Relaxed structures from a DFT study of N on Si's site at the extrinsic stacking fault on (111) in Si (Fd-3m)

They can include metastable forms, forms that only their symmetry keeps from distorting, and reference structures, such as a clean host or a free molecule. Many lattices were held, and may come from another functional. Learned potentials proposed many of the starting structures, and made any amorphous part.

A periodic cell with the fault and a point defect at one site (1 N and 239 Si atoms, charge +1), relaxed in r2SCAN:
240
Lattice="11.54 -6.6626 0 0 13.3252 0 0 0 31.4439" pbc="T T T"
Si 5.777 -3.336 -0.001
Si 5.763 3.327 -0.001
Si 0 6.67 -0.001
Si 0 -0.001 2.345
Si 7.694 -0.001 2.345
Si 3.847 6.662 2.345
Si 5.781 -3.338 2.361
Si 9.619 -3.333 2.353
Si 3.845 -0.002 2.353
Si 1.922 3.329 2.353
Si 5.759 3.324 2.361
Si 9.617 3.333 2.353
Si 0 6.675 2.361
Si 7.696 6.661 2.353
Si 1.923 9.996 2.353
Si 1.92 -1.109 3.138
Si 5.772 -1.112 3.131
Si 9.618 -1.109 3.131
Si 0 2.216 3.138
Si 7.692 2.22 3.131
Si 1.923 5.553 3.131
Si 5.769 5.55 3.131
Si 9.621 5.554 3.137
Si 3.849 8.883 3.131
Si 7.709 -4.451 3.159
Si 3.832 2.212 3.16
Si 0 8.9 3.159
Si 7.717 -4.456 5.529
Si 1.92 -1.109 5.498
Si 5.772 -1.113 5.486
Si 9.618 -1.108 5.486
Si 0 2.216 5.498
Si 3.823 2.207 5.53
Si 7.691 2.22 5.486
Si 5.769 5.549 5.486
Si 1.922 5.554 5.486
Si 9.621 5.554 5.498
Si 0 8.911 5.529
Si 3.85 8.883 5.486
Si 9.655 -5.575 6.331
Si 3.846 -2.221 6.267
Si 7.697 -2.221 6.273
Si 1.885 1.088 6.332
Si 5.769 1.107 6.273
Si 9.615 1.113 6.273
Si 0 4.441 6.268
Si 3.843 4.442 6.273
Si 7.694 4.442 6.268
Si 1.926 7.776 6.273
Si 5.772 7.769 6.273
Si 0 11.148 6.331
Si 3.841 -2.218 8.619
Si 7.687 -2.217 8.624
Si 5.776 1.113 8.624
Si 9.617 1.104 8.625
Si 0 4.435 8.619
Si 3.852 4.445 8.624
Si 7.699 4.445 8.619
Si 1.923 7.766 8.624
Si 5.764 7.776 8.624
Si 9.652 -5.573 8.722
Si 1.888 1.09 8.723
Si 0 11.146 8.722
Si 5.763 -3.327 9.399
Si 9.612 -3.329 9.403
Si 3.851 0.003 9.403
Si 7.694 0 9.414
Si 1.928 3.334 9.403
Si 5.777 3.335 9.399
Si 9.617 3.326 9.403
Si 0 6.654 9.399
Si 3.847 6.663 9.414
Si 7.689 6.666 9.403
Si 1.923 9.989 9.403
Si 0 0 9.738
Si 9.643 -3.43 11.74
Si 5.749 -3.32 11.745
Si 3.747 0.026 11.741
Si 1.896 3.232 11.741
Si 5.789 3.342 11.746
Si 9.689 3.404 11.741
Si -0.001 6.639 11.746
Si 7.792 6.689 11.741
Si 1.851 10.067 11.741
N 11.538 -6.663 11.765
Si 7.693 0 11.762
Si 3.846 6.662 11.762
Si 1.653 -0.955 12.439
Si -0.001 1.911 12.439
Si 9.885 5.708 12.439
Si 7.675 -4.431 12.538
Si 9.638 -1.171 12.547
Si 5.706 -1.099 12.546
Si 3.864 2.231 12.538
Si 7.735 2.27 12.547
Si 1.901 5.491 12.546
Si 5.833 5.564 12.547
Si 0 8.862 12.538
Si 3.805 8.932 12.546
Si 1.862 -1.075 14.846
Si 0 2.15 14.846
Si 9.678 5.587 14.846
Si 7.683 -4.436 14.905
Si 5.756 -1.107 14.912
Si 9.62 -1.124 14.912
Si 3.857 2.227 14.905
Si 7.703 2.231 14.912
Si 1.919 5.539 14.912
Si 5.783 5.555 14.912
Si 0 8.872 14.905
Si 3.837 8.893 14.912
Si 9.629 -3.355 15.664
Si 5.762 -3.327 15.701
Si 3.82 0.001 15.664
Si 7.693 0 15.687
Si 1.911 3.308 15.664
Si 5.778 3.336 15.701
Si 9.631 3.353 15.664
Si 0 6.653 15.7
Si 3.846 6.662 15.687
Si 7.719 6.663 15.664
Si 1.909 10.016 15.664
Si 0 0 15.764
Si 5.772 -3.333 18.049
Si 9.63 -3.343 18.029
Si 3.83 -0.007 18.029
Si 7.694 0 18.039
Si 1.91 3.319 18.029
Si 5.769 3.33 18.049
Si 9.62 3.348 18.029
Si 0.001 6.663 18.049
Si 3.847 6.662 18.039
Si 7.71 6.656 18.029
Si 1.921 10.011 18.029
Si 0.001 -0.001 18.101
Si 3.846 -2.221 18.833
Si 7.704 -2.226 18.821
Si 5.762 1.103 18.821
Si 9.615 1.121 18.821
Si 0 4.439 18.833
Si 3.837 4.437 18.821
Si 7.695 4.442 18.833
Si 1.925 7.783 18.821
Si 5.779 7.765 18.821
Si 9.613 -5.55 18.851
Si 1.928 1.112 18.851
Si 0 11.099 18.851
Si 9.615 -5.552 21.224
Si 3.846 -2.221 21.21
Si 7.699 -2.223 21.202
Si 1.926 1.111 21.224
Si 5.766 1.106 21.202
Si 9.616 1.115 21.202
Si 0 4.44 21.21
Si 3.842 4.439 21.202
Si 7.695 4.442 21.21
Si 1.925 7.778 21.202
Si 5.774 7.769 21.202
Si 0 11.101 21.224
Si 5.773 -3.334 21.992
Si 9.618 -3.33 22.005
Si 0.001 -0.001 22.008
Si 3.849 -0.003 22.005
Si 7.694 -0.001 21.991
Si 1.923 3.333 22.005
Si 5.768 3.329 21.992
Si 9.615 3.33 22.005
Si 0.001 6.665 21.992
Si 3.847 6.662 21.991
Si 7.692 6.66 22.005
Si 1.926 9.993 22.005
Si 5.771 -3.333 24.352
Si 9.617 -3.33 24.361
Si 0 -0.001 24.365
Si 3.848 -0.002 24.361
Si 7.693 -0.001 24.352
Si 1.923 3.332 24.361
Si 5.769 3.33 24.352
Si 9.615 3.33 24.361
Si 0 6.663 24.352
Si 3.847 6.662 24.352
Si 7.692 6.661 24.361
Si 1.925 9.992 24.361
Si 7.693 -4.442 25.143
Si 1.925 -1.112 25.148
Si 5.772 -1.113 25.143
Si 9.617 -1.109 25.143
Si 0 2.222 25.148
Si 3.847 2.221 25.143
Si 7.691 2.219 25.143
Si 5.768 5.55 25.143
Si 1.923 5.554 25.143
Si 9.615 5.551 25.148
Si 0 8.882 25.143
Si 3.849 8.882 25.143
Si 7.693 -4.443 27.502
Si 1.925 -1.113 27.507
Si 5.771 -1.113 27.503
Si 9.617 -1.11 27.503
Si 0 2.222 27.507
Si 3.847 2.22 27.502
Si 7.691 2.22 27.503
Si 5.769 5.55 27.503
Si 9.615 5.55 27.507
Si 1.923 5.553 27.503
Si 0 8.882 27.502
Si 3.848 8.882 27.503
Si 9.616 -5.553 28.289
Si 3.85 -2.223 28.294
Si 7.695 -2.222 28.29
Si 1.924 1.11 28.289
Si 5.769 1.109 28.29
Si 9.616 1.111 28.29
Si 0 4.444 28.294
Si 3.845 4.44 28.29
Si 7.69 4.439 28.294
Si 1.924 7.774 28.29
Si 5.771 7.771 28.29
Si 0 11.103 28.289
Si 9.617 -5.553 30.647
Si 7.695 -2.223 30.649
Si 1.924 1.11 30.648
Si 5.769 1.108 30.649
Si 9.617 1.112 30.649
Si 3.845 4.44 30.649
Si 1.924 7.774 30.649
Si 5.772 7.771 30.649
Si 0 11.103 30.648
Si 3.851 -2.224 30.656
Si 0 4.445 30.656
Si 7.69 4.439 30.656
Si 9.618 -3.333 31.437
Si 0 -0.001 31.431
Si 3.846 -0.001 31.437
Si 7.694 -0.001 31.432
Si 1.923 3.329 31.437
Si 9.618 3.332 31.437
Si 3.847 6.662 31.432
Si 7.695 6.662 31.437
Si 1.923 9.994 31.437

A periodic cell with the fault and a point defect at one site (1 N and 239 Si atoms, charge +1), relaxed in r2SCAN:
240
Lattice="11.54 -6.6626 0 0 13.3252 0 0 0 31.4439" pbc="T T T"
Si 9.627 -3.338 -0.003
Si 9.607 3.324 -0.003
Si 7.682 6.659 -0.003
Si 1.922 10.007 -0.003
Si 3.847 0.082 0.057
Si 1.994 3.291 0.057
Si 5.699 3.291 0.058
Si 5.754 -3.274 2.342
Si 9.674 -3.344 2.343
Si 7.707 -0.007 2.341
Si 9.56 3.319 2.343
Si 0.041 6.621 2.342
Si 7.653 6.621 2.343
Si 3.847 6.679 2.342
Si 11.527 6.656 2.342
Si 1.94 10.051 2.343
Si 3.847 0.305 2.447
Si 2.188 3.181 2.447
Si 5.506 3.18 2.447
Si 7.694 -4.441 3.129
Si 9.634 -1.119 3.13
Si 1.951 -1.014 3.14
Si 5.744 -1.014 3.14
Si 0.097 2.198 3.14
N 3.847 2.222 3.123
Si 7.598 2.198 3.14
Si 1.993 5.483 3.14
Si 5.701 5.482 3.14
Si 9.601 5.544 3.131
Si 0 8.885 3.129
Si 3.847 8.904 3.13
Si 3.847 2.222 5.147
Si 7.694 -4.441 5.476
Si 11.535 -4.444 5.48
Si 5.776 -1.112 5.48
Si 9.623 -1.113 5.48
Si 7.699 2.219 5.48
Si 1.924 5.56 5.48
Si 5.77 5.559 5.48
Si 9.612 5.55 5.481
Si 0 8.885 5.476
Si 3.847 8.891 5.48
Si 1.918 12.213 5.48
Si 1.958 1.132 6.161
Si 5.735 1.132 6.161
Si 3.847 4.403 6.161
Si 3.847 -2.214 6.262
Si 7.7 -2.222 6.261
Si 9.622 1.108 6.261
Si 0.005 4.44 6.262
Si 7.689 4.44 6.262
Si 11.535 4.44 6.261
Si 1.925 7.781 6.261
Si 5.77 7.781 6.261
Si 9.612 7.771 6.261
Si 9.619 -5.549 8.612
Si 3.847 -2.22 8.615
Si 7.691 -2.22 8.612
Si 1.962 1.133 8.552
Si 5.732 1.133 8.553
Si 9.615 1.114 8.612
Si 0.001 4.442 8.615
Si 3.847 4.399 8.553
Si 7.693 4.442 8.615
Si 1.922 7.771 8.612
Si 5.772 7.771 8.612
Si 0.004 11.105 8.612
Si 9.616 -3.328 9.397
Si 0.025 0.015 9.356
Si 3.847 0.005 9.385
Si 7.67 0.014 9.356
Si 11.538 0.001 9.397
Si 1.927 3.33 9.385
Si 5.767 3.33 9.385
Si 9.618 3.334 9.397
Si 3.847 6.636 9.356
Si 7.696 6.663 9.397
Si 1.926 9.993 9.397
Si 5.769 9.993 9.397
Si 9.616 -3.33 11.75
Si 0.016 0.009 11.724
Si 3.847 0.005 11.743
Si 7.678 0.009 11.724
Si 11.539 0 11.75
Si 1.928 3.329 11.743
Si 5.766 3.329 11.744
Si 9.618 3.333 11.75
Si 3.847 6.645 11.724
Si 7.695 6.663 11.75
Si 1.924 9.993 11.75
Si 5.769 9.993 11.75
Si 7.694 -4.442 12.538
Si 1.927 -1.109 12.533
Si 5.768 -1.109 12.533
Si 9.606 -1.104 12.524
Si 0.003 2.223 12.533
Si 3.847 2.221 12.54
Si 7.691 2.223 12.533
Si 1.924 5.549 12.533
Si 5.771 5.549 12.533
Si 9.628 5.559 12.524
Si 0 8.884 12.538
Si 3.847 8.871 12.524
Si 7.694 -4.442 14.913
Si 1.925 -1.11 14.911
Si 5.769 -1.11 14.911
Si 9.612 -1.108 14.905
Si 0.002 2.221 14.911
Si 3.847 2.22 14.916
Si 7.692 2.221 14.911
Si 1.924 5.55 14.911
Si 5.77 5.55 14.911
Si 9.622 5.555 14.905
Si 0 8.883 14.913
Si 3.847 8.877 14.905
Si 9.617 -3.33 15.697
Si 0.002 0.001 15.701
Si 3.847 -0.001 15.703
Si 7.692 0 15.701
Si 11.538 -0.002 15.697
Si 1.923 3.331 15.703
Si 5.77 3.331 15.703
Si 9.617 3.333 15.697
Si 3.847 6.66 15.701
Si 7.695 6.661 15.697
Si 1.925 9.992 15.697
Si 5.768 9.992 15.697
Si 9.617 -3.331 18.054
Si 0.001 -0.001 18.056
Si 3.847 -0.001 18.059
Si 7.693 -0.001 18.056
Si 1.924 3.33 18.059
Si 5.77 3.33 18.059
Si 9.617 3.331 18.054
Si 0 6.661 18.053
Si 3.847 6.661 18.056
Si 7.694 6.661 18.054
Si 1.925 9.993 18.054
Si 5.769 9.993 18.053
Si 9.617 -5.553 18.844
Si 7.693 -2.222 18.844
Si 1.922 1.109 18.849
Si 5.771 1.109 18.849
Si 9.617 1.11 18.844
Si -0.001 4.441 18.845
Si 3.847 4.442 18.849
Si 7.694 4.441 18.845
Si 1.923 7.772 18.844
Si 5.77 7.772 18.844
Si 0.001 11.103 18.844
Si 3.847 11.103 18.845
Si 9.617 -5.553 21.222
Si 7.693 -2.222 21.222
Si 1.921 1.108 21.227
Si 5.772 1.108 21.227
Si 9.616 1.109 21.222
Si -0.001 4.441 21.221
Si 3.846 4.443 21.227
Si 7.694 4.441 21.221
Si 1.923 7.772 21.222
Si 5.77 7.772 21.223
Si 0 11.103 21.222
Si 3.846 11.102 21.221
Si 9.617 -3.332 22.012
Si 3.847 -0.002 22.012
Si 7.697 -0.003 22.019
Si 1.922 3.331 22.012
Si 5.771 3.331 22.012
Si 9.617 3.331 22.012
Si 0 6.661 22.012
Si 3.847 6.665 22.019
Si 7.694 6.661 22.012
Si 11.537 6.66 22.019
Si 1.924 9.993 22.012
Si 5.77 9.993 22.012
Si 5.77 -3.332 24.369
Si 9.617 -3.332 24.369
Si 3.846 -0.002 24.368
Si 7.699 -0.004 24.38
Si 1.922 3.331 24.368
Si 5.771 3.331 24.368
Si 9.616 3.33 24.369
Si 0 6.662 24.368
Si 3.846 6.669 24.38
Si 7.692 6.662 24.369
Si 11.534 6.658 24.38
Si 1.923 9.994 24.369
Si 3.846 2.22 25.147
Si 7.693 -4.442 25.153
Si 11.539 -4.442 25.156
Si 5.77 -1.112 25.156
Si 9.626 -1.117 25.169
Si 7.694 2.221 25.156
Si 9.606 5.546 25.169
Si 1.922 5.552 25.156
Si 5.771 5.552 25.156
Si 0 8.883 25.153
Si 3.847 8.894 25.169
Si 1.923 12.213 25.156
Si 7.693 -4.442 27.51
Si 11.538 -4.444 27.514
Si 5.772 -1.111 27.515
Si 9.635 -1.121 27.534
Si 3.846 2.221 27.502
Si 7.695 2.219 27.514
Si 9.597 5.541 27.534
Si 1.924 5.554 27.515
Si 5.769 5.554 27.515
Si 0 8.883 27.51
Si 3.847 8.905 27.534
Si 1.921 12.214 27.514
Si 3.847 -2.191 28.336
Si 7.699 -2.222 28.298
Si 1.924 1.111 28.286
Si 5.769 1.111 28.286
Si 9.621 1.107 28.298
Si 0.026 4.426 28.336
Si 3.846 4.441 28.286
Si 7.667 4.426 28.336
Si 11.534 4.44 28.298
Si 1.925 7.779 28.298
Si 5.769 7.778 28.299
Si 9.612 7.769 28.298
Si 1.922 1.11 30.64
Si 5.772 1.11 30.64
Si 3.847 4.444 30.64
Si 3.847 -2.177 30.713
Si 7.702 -2.22 30.653
Si 9.621 1.104 30.653
Si 0.037 4.421 30.713
Si 7.656 4.421 30.714
Si 11.532 4.442 30.653
Si 1.927 7.781 30.653
Si 5.766 7.781 30.653
Si 9.612 7.767 30.653
Si 5.772 -3.318 31.441
Si -0.001 0 31.434
Si 7.694 0 31.434
Si 0.012 6.659 31.441
Si 3.847 6.664 31.434

A periodic cell with the fault and a point defect at one site (1 N and 239 Si atoms, charge +1), relaxed in r2SCAN:
240
Lattice="11.54 -6.6626 0 0 13.3252 0 0 0 31.4439" pbc="T T T"
Si 9.684 -3.402 0
Si 3.749 -0.025 0
Si 1.853 3.26 0
Si 9.642 3.426 0
Si 7.787 6.638 0
Si 1.895 10.089 0
Si 11.538 6.663 2.004
Si 5.774 -3.335 2.34
Si 9.616 -3.325 2.34
Si 3.85 -0.003 2.34
Si 7.691 0 2.336
Si 11.538 0.007 2.339
Si 1.921 3.337 2.34
Si 5.763 3.328 2.34
Si 9.609 3.329 2.34
Si 3.844 6.663 2.336
Si 7.686 6.659 2.34
Si 1.927 9.992 2.34
Si 11.538 -4.483 3.02
Si 1.886 -1.089 3.02
Si 9.65 5.573 3.02
Si 7.697 -4.444 3.122
Si 5.773 -1.114 3.121
Si 9.616 -1.104 3.121
Si 3.84 2.218 3.122
Si 7.686 2.218 3.121
Si 11.538 2.226 3.122
Si 5.763 5.549 3.121
Si 1.921 5.559 3.121
Si 3.851 8.881 3.121
Si 11.538 -4.485 5.412
Si 1.884 -1.088 5.412
Si 9.653 5.575 5.411
Si 7.692 -4.441 5.474
Si 5.767 -1.107 5.472
Si 9.614 -1.113 5.472
Si 3.845 2.221 5.474
Si 7.695 2.222 5.472
Si 11.538 2.221 5.474
Si 1.923 5.55 5.472
Si 5.77 5.555 5.472
Si 3.842 8.884 5.472
Si 9.619 -5.554 6.245
Si 3.822 -2.206 6.215
Si 1.919 1.109 6.245
Si -0.001 4.415 6.215
Si 11.539 4.446 6.244
Si 7.716 4.456 6.215
Si 7.69 -2.22 6.258
Si 5.77 1.114 6.258
Si 9.617 1.109 6.258
Si 3.848 4.442 6.258
Si 1.921 7.772 6.258
Si 5.768 7.776 6.258
Si 9.62 -5.553 8.605
Si 3.831 -2.211 8.585
Si 7.691 -2.22 8.613
Si 1.919 1.109 8.605
Si 5.771 1.113 8.613
Si 9.617 1.11 8.613
Si 0 4.425 8.585
Si 3.848 4.443 8.613
Si 7.708 4.452 8.585
Si 1.922 7.773 8.613
Si 5.769 7.775 8.613
Si 0 11.11 8.605
Si 5.759 -3.324 9.383
Si 9.617 -3.333 9.391
Si 0 0.001 9.397
Si 3.844 0.002 9.391
Si 7.693 0.001 9.398
Si 1.923 3.33 9.391
Si 5.781 3.339 9.383
Si 9.619 3.334 9.391
Si 0 6.651 9.383
Si 3.847 6.664 9.398
Si 7.696 6.665 9.391
Si 1.921 9.997 9.391
Si 5.765 -3.327 11.744
Si 9.618 -3.332 11.748
Si 3.846 0.001 11.748
Si 1.923 3.331 11.748
Si 5.777 3.336 11.743
Si 9.618 3.334 11.748
Si 0.001 6.657 11.743
Si 7.696 6.664 11.749
Si 1.924 9.996 11.748
Si 0.001 0.001 11.753
Si 7.694 0.001 11.753
Si 3.847 6.664 11.753
Si 7.692 -4.439 12.534
Si 1.924 -1.109 12.542
Si 5.77 -1.108 12.54
Si 9.618 -1.111 12.54
Si 0.001 2.222 12.542
Si 3.851 2.224 12.534
Si 7.696 2.223 12.54
Si 1.924 5.551 12.54
Si 5.773 5.554 12.539
Si 9.618 5.553 12.542
Si 0.001 8.881 12.534
Si 3.846 8.885 12.539
Si 7.695 -4.44 14.915
Si 1.926 -1.11 14.919
Si 5.772 -1.11 14.917
Si 9.619 -1.11 14.917
Si 0.002 2.222 14.919
Si 3.85 2.222 14.915
Si 7.696 2.222 14.917
Si 1.925 5.552 14.917
Si 5.773 5.553 14.917
Si 9.619 5.553 14.919
Si 0.002 8.883 14.915
Si 3.848 8.885 14.917
Si 5.771 -3.33 15.706
Si 9.618 -3.331 15.707
Si 0.002 0 15.707
Si 3.849 0.001 15.707
Si 7.695 0 15.706
Si 1.926 3.332 15.707
Si 5.773 3.332 15.706
Si 9.619 3.332 15.707
Si 0.002 6.663 15.706
Si 3.849 6.663 15.706
Si 7.695 6.663 15.707
Si 1.925 9.994 15.707
Si 5.772 -3.331 18.061
Si 9.62 -3.33 18.063
Si 0.002 0 18.062
Si 3.85 -0.001 18.063
Si 7.696 0 18.062
Si 1.925 3.333 18.063
Si 5.772 3.331 18.061
Si 9.618 3.331 18.063
Si 0.002 6.663 18.061
Si 3.849 6.663 18.062
Si 7.695 6.661 18.063
Si 1.927 9.994 18.063
Si 9.618 -5.552 18.85
Si 1.926 1.111 18.85
Si 0.002 11.103 18.85
Si 3.851 -2.222 18.857
Si 7.695 -2.221 18.851
Si 5.772 1.111 18.851
Si 9.619 1.11 18.851
Si 0.002 4.444 18.857
Si 3.849 4.441 18.851
Si 7.693 4.44 18.857
Si 1.925 7.773 18.851
Si 5.772 7.774 18.851
Si 9.617 -5.553 21.226
Si 3.854 -2.225 21.239
Si 7.696 -2.222 21.228
Si 1.926 1.11 21.226
Si 5.771 1.109 21.228
Si 9.618 1.11 21.228
Si 0.002 4.448 21.239
Si 3.848 4.441 21.228
Si 7.689 4.437 21.239
Si 1.925 7.773 21.228
Si 5.772 7.772 21.228
Si 0.002 11.102 21.226
Si 5.782 -3.338 22.031
Si 9.618 -3.332 22.019
Si 0.002 -0.001 22.009
Si 3.849 0 22.018
Si 7.695 -0.001 22.016
Si 1.926 3.331 22.018
Si 5.762 3.324 22.031
Si 9.619 3.33 22.018
Si 0.002 6.674 22.031
Si 3.849 6.662 22.016
Si 7.694 6.662 22.018
Si 1.925 9.992 22.018
Si 5.789 -3.343 24.394
Si 9.618 -3.33 24.375
Si 0.001 -0.001 24.362
Si 3.848 -0.003 24.375
Si 7.694 -0.001 24.371
Si 1.923 3.333 24.375
Si 5.752 3.319 24.395
Si 9.615 3.33 24.375
Si 0.001 6.683 24.394
Si 3.847 6.662 24.37
Si 7.692 6.66 24.375
Si 1.926 9.993 24.375
Si 1.923 -1.111 25.146
Si 0.001 2.219 25.146
Si 9.618 5.552 25.146
Si 7.72 -4.458 25.195
Si 5.774 -1.115 25.158
Si 9.619 -1.106 25.158
Si 3.821 2.205 25.195
Si 7.688 2.218 25.158
Si 5.767 5.547 25.158
Si 1.922 5.557 25.158
Si 0 8.913 25.195
Si 3.853 8.881 25.158
Si 1.925 -1.112 27.5
Si 5.773 -1.118 27.513
Si 9.62 -1.105 27.513
Si 0 2.222 27.5
Si 7.685 2.22 27.513
Si 5.766 5.545 27.513
Si 1.919 5.558 27.512
Si 9.614 5.55 27.5
Si 3.854 8.883 27.513
Si 7.73 -4.464 27.573
Si 3.809 2.199 27.573
Si -0.001 8.926 27.573
Si 3.847 -2.222 28.294
Si 7.704 -2.226 28.3
Si 5.76 1.102 28.3
Si 9.615 1.121 28.3
Si -0.001 4.442 28.294
Si 3.835 4.437 28.3
Si 7.692 4.441 28.294
Si 1.924 7.784 28.3
Si 5.779 7.765 28.3
Si 9.686 -5.593 28.36
Si 1.852 1.069 28.361
Si -0.001 11.185 28.36
Si 7.732 -2.264 30.646
Si 11.538 -2.206 30.645
Si 5.711 1.096 30.646
Si 9.631 1.167 30.646
Si 3.804 4.399 30.646
Si 7.678 4.434 30.645
Si 1.905 7.829 30.646
Si 5.825 7.759 30.646
Si 3.858 11.096 30.645
Si 9.878 -5.704 30.75
Si 1.657 0.957 30.751
Si 11.538 4.746 30.751
N 11.538 -6.662 31.426
Si 5.786 -3.341 31.434
Si 7.692 0 31.432
Si 11.538 0.02 31.434
Si 5.751 3.321 31.434
Si 3.845 6.662 31.432
